Relaxed structures: amorphous SiO2/HfO2 with an oxide layer of 50% Ta and 50% Zr

Each slab has the added oxide between SiO2 below and HfO2 above. Learned potentials melted, quenched and relaxed it. DFT then relaxed only its middle, for up to 12 steps.

A slab (Hf24O114Si24Ta4Zr4), relaxed in r2SCAN:
170
Lattice="10.5 0 0 0 10.5 0 0 0 29" pbc="T T F"
O 4.976 3.59 5.113
O 7.311 4.863 5.165
O 5.118 6.359 5.173
O 6.064 8.851 5.225
O 5.819 0.955 5.314
O 8.28 0.032 5.446
O 8.697 2.614 5.419
O 0.345 1.408 5.492
O 3.318 1.573 5.591
Si 5.746 4.946 5.629
O 3.46 8.271 5.828
Si 6.719 10.214 5.85
Si 4.845 2.131 5.865
O 9.864 5.05 5.923
Si 5.002 7.804 5.903
Si 9.296 1.217 5.995
Si 8.514 4.124 5.977
Si 1.825 1.175 6.169
O 1.703 10.051 6.175
O 1.164 7.209 6.38
Si 2.095 8.552 6.655
Si 0.31 5.913 6.954
O 5.679 4.941 7.262
O 5.481 2.404 7.375
O 1.847 2.175 7.457
O 7.958 3.794 7.473
O 5.318 7.782 7.503
O 6.62 9.999 7.487
O 9.252 0.925 7.625
O 1.253 4.799 7.687
Si 6.4 3.652 7.946
O 9.771 6.56 7.98
O 2.117 8.838 8.254
Si 1.799 3.466 8.436
Si 5.643 9.071 8.436
O 8.858 8.914 8.654
O 4.357 10.012 8.754
Si 9.053 0.034 8.966
O 3.284 3.824 9.013
Si 9.505 7.524 9.227
Si 2.869 9.74 9.366
O 5.967 3.703 9.511
O 2.319 0.711 9.716
O 0.865 2.911 9.659
O 6.165 8.446 9.815
O 10.313 0.386 9.941
O 7.811 0.542 9.87
Si 4.459 3.737 10.142
O 8.413 6.729 10.095
O 0.329 7.742 10.119
Si 0.991 1.424 10.338
O 2.651 8.845 10.687
O 4.173 2.392 11.041
O 4.349 4.98 11.192
Si 1.529 7.811 11.206
Si 7.459 0.666 11.449
Si 5.971 8.648 11.403
O 2.146 6.338 11.453
Si 8.107 6.424 11.634
O 6.122 10.259 11.642
O 7.332 2.242 11.802
O 7.603 4.895 11.768
O 1.216 1.621 11.949
O 7.038 7.566 12.117
Si 3.145 5.336 12.249
O 4.664 8.157 12.163
O 9.682 3.301 12.547
Si 8.054 3.525 12.505
O 9.408 6.571 12.55
O 8.48 10.47 12.512
Ta 3.19 2.071 12.623
O 2.414 3.92 12.623
O 0.897 8.345 12.619
O 3.26 0.162 13.047
Si 10.4 7.39 13.522
O 3.715 6 13.651
O 4.459 2.554 13.913
Ta 0.185 2.5 13.973
O 7.629 3.608 14.047
O 0.866 6.221 14.117
Zr 5.152 7.722 14.073
O 6.501 9.145 14.3
O 1.977 1.865 14.391
O 9.493 8.393 14.43
Hf 8.28 9.923 14.384
O 9.328 1.35 14.656
Ta 2.779 10.201 14.827
O 3.33 8.344 14.916
O 0.068 3.614 15.406
Zr 2.379 6.294 15.357
Hf 7.689 2.522 15.667
O 4.101 0.543 15.77
O 5.718 6.874 15.787
O 1.224 10.393 15.829
Hf 4.04 2.648 15.859
O 2.694 4.202 15.9
O 7.188 0.596 16.058
O 5.92 3.437 16.131
O 0.938 7.483 16.187
O 2.555 2.025 17.363
Zr 1.196 3.754 17.362
O 8.163 3.104 17.466
O 2.429 6.101 17.5
Hf 5.94 7.202 17.687
O 4.83 9.017 17.653
Hf 6.122 0.07 17.827
O 0.018 2.078 17.767
O 10.196 9.126 17.83
Zr 1.082 0.278 17.852
O 5.153 1.994 17.881
O 4.887 5.409 17.863
O 10.497 5.5 17.887
O 2.178 8.961 17.868
Ta 0.921 7.397 18.025
O 7.303 8.721 18.13
Hf 6.279 3.957 18.212
O 7.401 5.827 18.177
O 7.716 0.568 18.989
O 2.408 3.85 19.091
Hf 3.607 2.071 19.234
Hf 9.007 2.19 19.222
Hf 9.017 5.367 19.288
Hf 3.46 5.598 19.275
Hf 3.564 9.04 19.296
Hf 8.866 9.283 19.264
O 2.439 0.398 19.41
O 2.206 7.265 19.643
O 9.846 7.328 19.609
O 4.968 0.198 19.684
O 10.166 0.371 19.72
O 7.655 3.747 19.721
O 4.877 7.31 19.657
O 4.89 3.77 19.776
O 10.221 3.773 19.779
O 3.747 2.056 21.392
O 8.998 2.052 21.391
O 3.749 5.549 21.386
O 8.996 5.554 21.386
O 3.746 9.065 21.384
O 8.995 9.064 21.382
O 1.022 2.054 21.59
O 6.272 2.051 21.58
O 6.27 5.547 21.587
O 1.019 5.551 21.583
O 1.02 9.056 21.58
O 6.269 9.05 21.584
Hf 5.153 0.301 21.872
Hf 10.403 0.304 21.875
Hf 5.154 3.797 21.877
Hf 10.406 3.801 21.878
Hf 5.159 7.299 21.873
Hf 10.407 7.304 21.87
Hf 7.737 2.048 22.973
Hf 2.49 2.052 22.977
Hf 7.742 5.548 22.972
Hf 2.492 5.551 22.969
Hf 2.491 9.056 22.967
Hf 7.742 9.053 22.969
O 3.78 0.304 23.346
O 9.029 0.3 23.347
O 3.782 3.803 23.35
O 9.029 3.803 23.346
O 3.783 7.305 23.339
O 9.034 7.305 23.339
O 1.338 0.301 23.401
O 6.586 0.301 23.398
O 1.341 3.805 23.404
O 6.589 3.796 23.402
O 1.345 7.304 23.392
O 6.595 7.299 23.398

A slab (Hf24O114Si24Ta4Zr4), relaxed in r2SCAN:
170
Lattice="10.5 0 0 0 10.5 0 0 0 31" pbc="T T F"
O 4.485 0.013 5.487
O 4.401 7.62 5.55
O 4.502 2.638 6.034
O 2.312 8.982 6.127
Si 3.951 9.093 6.086
O 3.802 5.15 6.229
Si 5.057 1.201 6.484
O 6.688 1.162 6.649
Si 4.222 6.594 6.83
O 2.048 3.235 6.861
Si 3.596 3.694 6.878
O 0.42 6.954 7.264
Si 1.615 8.083 7.336
O 8.996 0.065 7.536
O 10.227 4.294 7.487
O 4.698 9.013 7.55
O 5.656 6.439 7.573
O 2.917 7.122 7.745
O 8.428 6.353 7.762
Si 7.608 0.792 7.965
O 4.47 0.941 8.001
Si 0.862 3.185 7.962
Si 9.959 5.845 8.003
O 0.477 1.61 8.145
O 0.916 9.347 8.137
Si 10.395 0.1 8.398
O 4.059 3.789 8.425
Si 6.963 6.134 8.465
Si 5.059 10.08 8.697
O 8.03 2.126 8.836
O 6.933 4.547 8.755
O 6.671 10.283 8.864
O 1.39 3.783 9.388
Si 7.396 3.323 9.705
O 10.093 5.776 9.669
Si 3.058 3.792 9.765
O 6.965 7.131 9.76
O 10.2 0.133 9.986
O 4.12 9.698 9.959
O 9.315 8.31 10.444
O 6.136 2.696 10.476
O 3.458 5.122 10.574
O 1.528 8.734 10.555
O 3.529 2.548 10.73
O 8.568 3.869 10.668
Si 0.026 9.318 10.844
Si 9.464 5.152 11.048
Si 7.919 7.663 10.96
Si 3.085 8.949 10.984
O 3.762 7.543 11.322
Si 4.952 2.367 11.517
O 8.444 6.309 11.748
Si 3.774 6.025 11.871
O 7.154 8.623 12.003
O 5.166 0.842 12.136
O 2.977 9.883 12.306
O 10.283 4.902 12.414
O 10.406 9.808 12.366
O 5.225 5.794 12.577
O 5.167 3.189 12.869
O 2.696 5.751 13.023
Si 4.17 0.016 13.162
O 8.142 2.412 13.17
O 0.706 7.43 13.338
Si 10.485 8.852 13.651
O 5.135 9.37 13.791
Zr 9.518 6.129 13.897
Ta 6.962 8.864 13.926
O 8.977 8.272 13.961
Zr 6.489 2.281 14.121
O 3.655 1.138 14.214
O 1.087 2.116 14.237
Si 5.648 5.768 14.156
O 6.88 6.862 14.207
O 7.433 0.179 14.339
Zr 9.618 2.513 14.526
Ta 2.318 6.635 14.692
O 6.315 4.403 14.8
O 9.121 4.425 14.915
O 2.768 8.297 14.915
O 0.567 9.668 14.856
Si 2.428 1.825 15.09
O 4.391 6.223 15.098
O 0.476 6.104 15.347
O 7.78 2.472 15.772
O 2.865 3.235 15.764
O 7.074 8.83 15.987
O 9.826 1.123 16.058
O 2.262 0.747 16.34
O 8.688 6.653 16.431
Hf 7.9 0.377 16.495
O 5.8 0.872 16.554
Hf 7.629 4.506 16.557
O 2.463 6.093 16.68
Ta 0.678 10.135 16.714
O 6.309 6.381 16.988
Si 7.459 7.584 16.98
O 9.321 9.393 17.015
O 4.566 8.914 17.24
Hf 4.287 6.881 17.274
Hf 0.207 6.484 17.4
O 1.082 8.376 17.439
Zr 2.586 3.99 17.59
O 9.283 4.526 17.712
Ta 4.621 0.168 17.864
O 6.693 3.512 17.958
O 4.279 4.953 18.049
O 1.2 2.674 18.416
O 8.181 0.591 18.461
O 3.829 2.333 18.55
O 7.473 8.103 18.526
O 0.477 0.214 18.585
O 1.113 5.167 18.606
O 9.677 7.215 18.967
O 2.972 10.281 18.996
Hf 9.644 9.281 19.11
O 5.755 0.111 19.27
Hf 5.33 3.671 19.337
O 3.843 7.387 19.291
Hf 10.134 3.776 19.358
Hf 2.12 1.471 19.773
O 6.329 5.459 19.848
Hf 7.915 6.704 20.029
Hf 7.47 0.899 20.223
Hf 2.564 8.701 20.32
O 9.083 2.259 20.46
O 9.268 5.143 20.61
O 0.583 8.656 20.618
O 6.148 2.394 20.731
O 3.895 4.637 20.729
O 8.661 9.866 20.81
O 1.03 3.355 20.879
Hf 4.804 6.452 20.914
O 6.48 7.705 21.184
O 1.017 0.697 21.284
O 3.436 2.065 21.348
O 3.318 9.902 21.6
O 8.858 7.32 21.759
O 3.14 7.322 21.87
Hf 10.317 2.121 22.184
Hf 2.57 3.853 22.211
Hf 9.834 9.09 22.498
Hf 5.155 2.031 22.573
Hf 9.938 5.659 22.556
O 5.75 5.867 22.637
O 5.997 0.057 22.689
O 1.453 5.427 22.834
Hf 2.356 0.336 23.069
O 9.546 3.761 23.115
O 9.505 0.593 23.211
O 1.604 2.264 23.241
Hf 7.218 7.379 23.15
O 4.238 3.888 23.343
O 7.026 2.468 23.407
O 1.071 9.391 23.372
O 10.484 7.302 23.62
Hf 2.075 7.46 23.624
O 8.161 9.059 23.767
O 4.072 1.079 23.893
O 8.282 5.801 23.856
Hf 7.794 0.717 24.327
O 3.192 9.193 24.324
Hf 5.112 9.644 24.306
Hf 4.88 5.601 24.366
Hf 7.918 3.844 24.541
O 5.678 7.672 24.476
O 3.126 6.333 24.868
O 6.264 4.603 25.34
O 8.517 2.188 25.446
O 6.352 0.025 25.497

A slab (Hf24O114Si24Ta4Zr4), relaxed in r2SCAN:
170
Lattice="10.5 0 0 0 10.5 0 0 0 29" pbc="T T F"
O 0.985 2.749 5.058
O 1.237 5.369 5.185
O 4.037 5.784 5.256
O 2.121 0.061 5.432
O 10.129 0.573 5.433
O 2.299 7.861 5.41
O 9.185 4.072 5.641
O 6.572 4.59 5.744
Si 2.515 6.272 5.733
O 8.583 8.67 5.737
Si 1.067 1.28 5.767
O 7.373 2.01 5.82
Si 0.334 4.105 5.755
O 6.233 7.219 5.804
Si 5.492 5.781 6.07
Si 7.741 3.559 6.271
Si 1.964 9.177 6.307
Si 9.562 9.841 6.345
O 6.373 9.893 6.277
Si 7.108 8.425 6.436
Si 7.122 0.737 6.835
O 0.416 9.106 6.857
O 1.441 1.63 7.336
O 8.574 0.166 7.362
O 0.587 4.054 7.356
O 2.531 6.176 7.35
O 5.068 5.57 7.63
O 2.905 9.26 7.633
O 7.752 3.458 7.927
O 3.155 3.699 7.901
O 7.347 8.009 7.996
O 6.284 1.317 8.092
Si 1.657 3.068 8.072
Si 3.575 5.255 8.185
Si 6.88 2.541 8.957
Si 2.834 9.456 9.241
Si 7.88 7.972 9.512
O 9.229 8.842 9.624
O 2.712 0.516 9.734
O 1.389 2.817 9.666
O 3.494 5.6 9.739
O 1.454 8.704 9.693
O 0.127 0.481 9.816
O 5.693 3.207 9.849
O 4.172 8.898 9.919
O 7.941 1.995 10.039
O 8.34 6.513 10.035
Si 0.083 9.404 10.217
Si 1.421 1.327 10.292
O 6.709 8.52 10.438
Si 5.234 8.505 11.094
O 8.645 4.299 11.165
Si 3.829 5.777 11.318
Si 8.21 2.787 11.404
Si 5.296 3.091 11.44
Si 8.822 5.868 11.433
O 4.822 7.011 11.556
O 10.371 6.085 11.835
O 0.18 9.329 11.849
O 4.4 1.839 11.864
O 4.585 4.457 11.858
O 1.366 1.232 11.959
O 2.422 5.971 12.064
O 6.773 2.939 12.245
O 9.233 1.962 12.263
O 5.375 9.486 12.353
Si 1.071 5.413 12.708
O 7.92 6.452 12.655
Si 1.268 10.19 12.676
O 0.992 3.801 12.786
O 2.736 9.659 12.767
Zr 4.368 0.412 13.265
Zr 0.066 2.31 13.687
O 8.546 8.766 13.847
Si 7.818 7.308 14.027
O 0.554 0.143 14.099
O 5.857 1.404 14.307
O 0.869 5.835 14.294
O 9.114 3.823 14.374
O 3.601 5.956 14.54
O 8.688 1.225 14.594
Ta 7.085 2.742 14.579
O 6.373 7.284 14.693
O 6.16 4.357 14.765
O 3.216 0.724 14.932
Ta 9.124 10.035 15.147
O 8.774 6.617 15.193
Ta 9.815 5.139 15.527
O 0.665 2.367 15.708
Zr 5.245 5.947 15.737
Ta 2.356 6.355 15.905
O 1.026 7.754 16.02
Hf 1.74 0.652 16.119
O 7.381 2.587 16.333
O 3.851 7.629 16.312
O 7.847 9.571 16.363
O 0.967 4.989 16.599
O 10.463 10.05 16.559
O 3.606 4.976 16.818
O 9.061 4.574 17.171
O 2.228 1.835 17.726
O 2.389 9.746 17.667
O 5.926 4.653 17.756
O 5.893 7.218 17.796
Zr 0.552 3.357 17.928
Hf 0.661 8.458 17.907
O 9.244 7.653 17.996
O 5.62 9.76 17.999
O 5.683 2.142 18.126
O 9.331 2.178 18.083
O 2.218 7.031 18.059
Hf 7.358 8.659 18.084
Hf 7.497 3.302 18.199
Hf 4.136 3.549 18.235
Hf 4.038 8.508 18.172
O 2.248 3.99 18.798
O 0.413 10.106 19.276
O 7.716 10.177 19.342
O 0.19 4.907 19.351
Hf 2.265 0.722 19.477
Hf 5.672 0.715 19.484
O 7.688 4.925 19.548
Hf 5.892 5.995 19.453
Hf 9.256 6.248 19.519
Hf 9.356 0.875 19.565
Hf 2.195 5.793 19.611
O 4.228 4.882 19.742
O 3.906 10.08 19.721
O 3.938 2.103 19.927
O 0.55 7.389 19.945
O 4.108 7.384 19.883
O 7.45 7.476 19.935
O 0.599 2.112 19.955
O 7.513 2.149 19.962
O 2.271 1.005 21.607
O 5.78 1.008 21.605
O 9.281 1.008 21.601
O 2.269 6.257 21.609
O 5.779 6.261 21.605
O 9.276 6.261 21.612
O 2.274 3.529 21.807
O 5.777 3.533 21.797
O 9.275 3.535 21.799
O 2.284 8.782 21.804
O 5.783 8.785 21.796
O 9.287 8.783 21.804
Hf 0.523 2.415 22.09
Hf 4.027 2.417 22.093
Hf 7.528 2.417 22.086
Hf 0.533 7.665 22.098
Hf 4.033 7.668 22.091
Hf 7.533 7.668 22.092
Hf 2.275 5 23.192
Hf 5.778 5.002 23.186
Hf 9.275 5.001 23.192
Hf 5.786 10.25 23.188
Hf 2.284 10.25 23.193
Hf 9.286 10.253 23.188
O 0.527 1.039 23.562
O 4.03 1.041 23.561
O 7.537 1.041 23.556
O 0.521 3.848 23.619
O 4.029 3.852 23.617
O 7.525 3.851 23.615
O 0.527 6.29 23.569
O 4.026 6.292 23.559
O 7.524 6.293 23.564
O 0.538 9.098 23.625
O 4.039 9.1 23.619
O 7.533 9.101 23.617

A slab (Hf24O114Si24Ta4Zr4), relaxed in r2SCAN:
170
Lattice="10.5 0 0 0 10.5 0 0 0 29" pbc="T T F"
O 5.09 1.649 5.117
O 2.459 2.173 5.132
O 3.092 10.142 5.099
O 7.808 2.2 5.381
O 2.63 7.328 5.406
Si 3.602 1.123 5.602
O 6.095 4.151 5.643
O 10.441 2.784 5.697
Si 6.279 2.517 5.833
O 2.141 4.635 5.79
O 9.418 0.23 5.86
O 0.182 6.115 5.852
Si 3.26 8.761 5.949
Si 1.507 3.139 6.029
Si 9.194 1.832 6.158
Si 1.749 6.162 6.182
O 4.846 8.746 6.173
O 8.343 5.433 6.289
O 9.32 8.074 6.416
Si 6.777 5.261 6.634
O 6.265 6.781 6.589
O 7.219 9.412 6.712
Si 9.443 6.507 6.788
Si 8.832 9.543 6.812
Si 6.088 8.315 7.079
O 3.617 1.126 7.233
O 6.202 2.205 7.432
O 2.619 8.9 7.427
O 1.699 2.822 7.624
O 8.988 1.961 7.783
O 1.749 6.509 7.79
O 6.53 4.688 8.133
Si 3.077 2.262 8.26
O 9.324 9.931 8.311
O 4.138 3.494 8.36
O 9.465 6.393 8.419
Si 5.746 3.326 8.51
Si 2.61 7.685 8.502
O 5.972 8.357 8.712
O 3.969 6.852 8.815
Si 9.466 0.903 8.949
O 0.5 1.038 9.39
O 1.229 7.936 9.535
O 2.932 1.649 9.736
Si 10.218 7.196 9.698
Si 4.998 7.733 9.809
O 6.207 2.694 9.897
O 8.906 8.152 10.104
O 8.632 0.967 10.316
Si 1.629 1.117 10.524
O 4.009 8.736 10.598
O 6.16 7.192 10.854
O 10.321 6.276 11.03
Si 7.646 8.054 11.094
O 1.942 10.203 11.217
Si 6.306 2.951 11.483
O 7.186 9.557 11.467
Si 8.011 0.46 11.706
O 1.182 2.142 11.666
O 6.955 4.414 11.695
Si 3.079 9.266 11.866
O 4.818 2.93 12.084
O 7.1 1.694 12.188
O 9.967 4 12.307
O 8.089 7.065 12.295
Si 0.852 3.277 12.727
O 2.465 8.023 12.651
Ta 9.565 5.777 12.758
O 9.122 0.07 12.851
O 2.069 4.337 12.892
O 4.204 5.752 12.856
Hf 6.237 5.867 12.893
O 3.962 10.163 12.9
Hf 3.906 3.698 13.619
O 0.41 6.319 13.86
Zr 2.521 6.469 13.876
O 2.994 1.937 14.034
O 8.097 5.287 14.02
O 6.142 7.564 14.007
Si 3.82 0.583 14.218
O 0.469 2.677 14.181
O 5.76 4.383 14.351
Si 9.212 10.169 14.429
O 5.335 1.17 14.602
O 8.775 8.687 14.851
O 0.109 0.147 15.107
O 8.067 0.566 15.199
O 3.251 4.788 15.31
O 3.301 10.302 15.54
O 3.138 7.303 15.586
Zr 7.013 7.977 15.636
Zr 7.098 4.739 15.796
Ta 0.466 1.92 15.85
Ta 6.473 1.02 16.059
O 8.347 6.387 16.28
O 7.086 2.765 16.358
O 5.819 6.33 16.395
O 5.864 9.584 16.402
O 9.68 3.123 16.467
O 1.983 2.5 16.694
Zr 3.843 5.896 16.808
Hf 3.849 9.855 17.363
O 5.049 1.259 17.531
O 5.06 4.121 17.578
O 10.209 0.855 17.782
O 7.631 0.874 18.009
O 7.602 8.237 18.003
Hf 3.556 2.768 18.084
O 7.689 4.555 18.056
O 2.661 4.665 18.134
O 2.614 8.305 18.058
O 2.71 0.76 18.244
Hf 8.794 2.693 18.196
Hf 8.784 6.393 18.172
O 10.278 5.2 18.417
O 10.209 7.963 18.382
Hf 8.986 9.757 18.505
O 5.137 9.664 19.147
O 5.135 6.366 19.18
Hf 6.074 4.498 19.335
Hf 1.092 1.034 19.445
Hf 6.127 1.028 19.478
O 10.371 2.779 19.454
Hf 1.205 4.51 19.473
Hf 6.224 7.987 19.536
Ta 1.344 8.227 19.453
O 4.982 2.724 19.692
O 7.503 2.729 19.89
O 2.351 2.751 19.888
O 10.415 9.858 19.861
O 7.653 6.393 19.956
O 1.9 6.451 19.983
O 7.612 9.846 20.024
O 2.305 9.769 20.089
O 1.128 1.078 21.606
O 6.377 1.073 21.618
O 1.123 4.574 21.607
O 6.373 4.568 21.62
O 1.125 8.075 21.608
O 6.374 8.064 21.619
O 3.657 1.072 21.802
O 8.906 1.071 21.811
O 3.653 4.577 21.804
O 8.9 4.568 21.82
O 3.655 8.075 21.804
O 8.903 8.07 21.815
Hf 2.539 2.824 22.085
Hf 7.789 2.818 22.106
Hf 2.538 6.325 22.088
Hf 7.789 6.319 22.106
Hf 2.54 9.825 22.088
Hf 7.792 9.82 22.102
Hf 5.123 1.071 23.199
Hf 10.381 1.072 23.197
Hf 5.122 4.572 23.2
Hf 10.38 4.569 23.198
Hf 5.122 8.071 23.2
Hf 10.379 8.071 23.198
O 1.176 2.824 23.564
O 3.976 2.824 23.615
O 6.419 2.818 23.579
O 9.233 2.818 23.631
O 1.175 6.322 23.564
O 3.976 6.325 23.619
O 6.419 6.317 23.579
O 9.234 6.322 23.628
O 1.174 9.826 23.563
O 3.975 9.823 23.622
O 6.418 9.821 23.569
O 9.232 9.822 23.628

A slab (Hf24O114Si24Ta4Zr4), relaxed in r2SCAN:
170
Lattice="10.5 0 0 0 10.5 0 0 0 30" pbc="T T F"
O 4.387 8.602 5.485
O 2.157 7.042 5.625
O 7.006 9.18 5.65
O 1.742 9.541 5.703
O 4.971 0.527 5.895
O 9.665 8.575 5.912
Si 2.89 8.423 6.06
Si 5.517 9.542 6.202
O 5.868 2.868 6.339
O 10.315 5.756 6.305
O 10.125 0.453 6.433
O 2.182 4.626 6.364
O 7.888 6.806 6.409
O 8.047 4.34 6.509
Si 8.16 8.385 6.484
Si 0.329 9.527 6.522
O 3.144 2.26 6.648
Si 1.388 6 6.602
Si 4.702 1.822 6.806
O 0.4 2.81 6.823
Si 8.85 5.644 6.973
Si 1.938 3.24 7.127
Si 7.188 3.207 7.231
Si 9.874 1.693 7.404
O 8.286 2.009 7.387
O 3.113 8.473 7.677
O 5.635 9.435 7.815
O 1.496 6.551 8.134
O 8.072 8.752 8.078
O 0.643 9.047 8.06
O 4.987 1.571 8.399
O 8.966 5.626 8.597
Si 1.843 8.073 8.601
O 1.97 3.516 8.712
O 6.578 3.609 8.701
O 10.328 1.296 8.889
Si 6.776 9.222 8.942
Si 5.493 2.633 9.499
O 6.129 8.056 9.798
O 7.826 10.403 9.774
O 4.222 3.51 9.944
Si 9.23 0.795 10.107
O 1.911 8.341 10.12
Si 2.643 3.249 10.153
Si 9.054 5.73 10.261
O 2.147 1.791 10.725
O 5.834 1.679 10.759
O 0.101 5.631 10.827
O 8.726 2.118 10.88
O 8.141 4.579 10.94
O 8.584 7.131 10.992
O 10.388 0.226 11.143
O 2.338 4.432 11.261
Si 5.577 7.936 11.29
O 4.146 8.659 11.344
Si 2.563 8.465 11.564
Si 1.316 0.777 11.737
Si 8.3 3.277 11.932
Si 1.321 5.584 11.885
O 5.45 6.448 11.868
O 2.05 7.039 12.198
O 6.782 8.618 12.178
O 2.079 9.886 12.166
Si 5.66 1.821 12.384
Si 8.092 7.677 12.452
O 4.283 2.579 12.723
O 6.949 2.77 12.712
O 9.391 3.669 13.042
O 1.195 1.652 13.115
O 5.573 0.377 13.155
O 9.209 8.57 13.245
O 1.155 4.898 13.352
O 7.578 6.515 13.493
Zr 2.983 3.757 13.604
Ta 5.556 6.566 13.837
O 4.248 5.279 13.879
O 4.661 8.22 13.889
Si 5.201 9.769 14.314
Hf 9.745 4.763 14.719
O 0.081 6.708 14.843
Zr 0.306 1.397 14.926
Ta 10.13 8.453 14.91
O 0.95 9.804 15.002
O 7.905 3.944 15.13
O 6.55 9.31 15.066
O 4.002 10.313 15.242
O 9.021 0.672 15.283
O 2.971 3.226 15.404
O 0.241 3.351 15.616
O 6.041 6.162 15.694
O 9.044 8.476 16.423
Zr 7.657 10.263 16.407
O 1.518 1.324 16.528
Ta 7.011 4.774 16.496
O 8.91 5.618 16.698
Hf 2.673 10.175 16.66
O 6.139 0.853 16.924
O 2.19 8.325 16.915
Hf 1.961 3.342 17.131
O 5.817 3.523 17.082
O 1.724 5.307 17.307
O 8.338 0.004 18.326
O 3.662 0.295 18.34
Hf 2.334 6.895 18.28
Zr 8.984 6.93 18.257
Hf 5.438 1.942 18.377
O 3.577 3.06 18.392
O 7.043 5.551 18.421
O 0.378 3.084 18.534
O 4.207 5.735 18.521
O 7.204 8.067 18.518
O 4.214 8.13 18.636
O 7.63 2.64 18.744
O 0.343 7.613 18.696
O 0.561 0.239 18.824
Hf 9.494 1.552 19.115
Ta 5.666 6.874 19.152
O 9.256 5.434 19.667
O 5.819 0.339 19.824
Hf 4.097 9.634 19.94
Hf 7.499 4.186 20.018
Hf 3.8 4.326 20.036
O 2.072 5.669 20.027
Hf 0.308 9.274 20.036
Hf 7.521 9.662 20.035
Hf 0.512 4.367 20.1
O 5.577 3.14 20.309
O 2.243 8.694 20.408
O 9.039 8.227 20.452
O 9.159 0.318 20.631
O 9.265 3.075 20.6
O 2.176 3.172 20.62
O 5.732 5.685 20.573
O 5.73 8.347 20.559
O 7.431 4.25 22.183
O 0.429 4.253 22.182
O 3.929 4.253 22.183
O 0.437 9.504 22.178
O 3.936 9.499 22.179
O 7.43 9.502 22.181
O 0.43 1.727 22.376
O 3.932 1.725 22.369
O 7.427 1.725 22.374
O 0.426 6.976 22.377
O 3.93 6.974 22.379
O 7.434 6.972 22.371
Hf 2.181 2.843 22.662
Hf 5.679 2.844 22.664
Hf 9.178 2.842 22.664
Hf 2.179 8.09 22.662
Hf 5.683 8.09 22.663
Hf 9.179 8.092 22.662
Hf 0.431 0.255 23.762
Hf 3.933 0.255 23.76
Hf 7.429 0.257 23.765
Hf 0.425 5.505 23.767
Hf 3.927 5.504 23.769
Hf 7.43 5.506 23.766
O 2.177 4.209 24.138
O 5.677 4.212 24.139
O 9.178 4.212 24.138
O 2.184 9.459 24.133
O 5.683 9.462 24.135
O 9.184 9.465 24.13
O 2.184 1.401 24.186
O 5.678 1.405 24.192
O 9.178 1.405 24.191
O 2.174 6.651 24.192
O 5.683 6.653 24.19
O 9.176 6.657 24.197
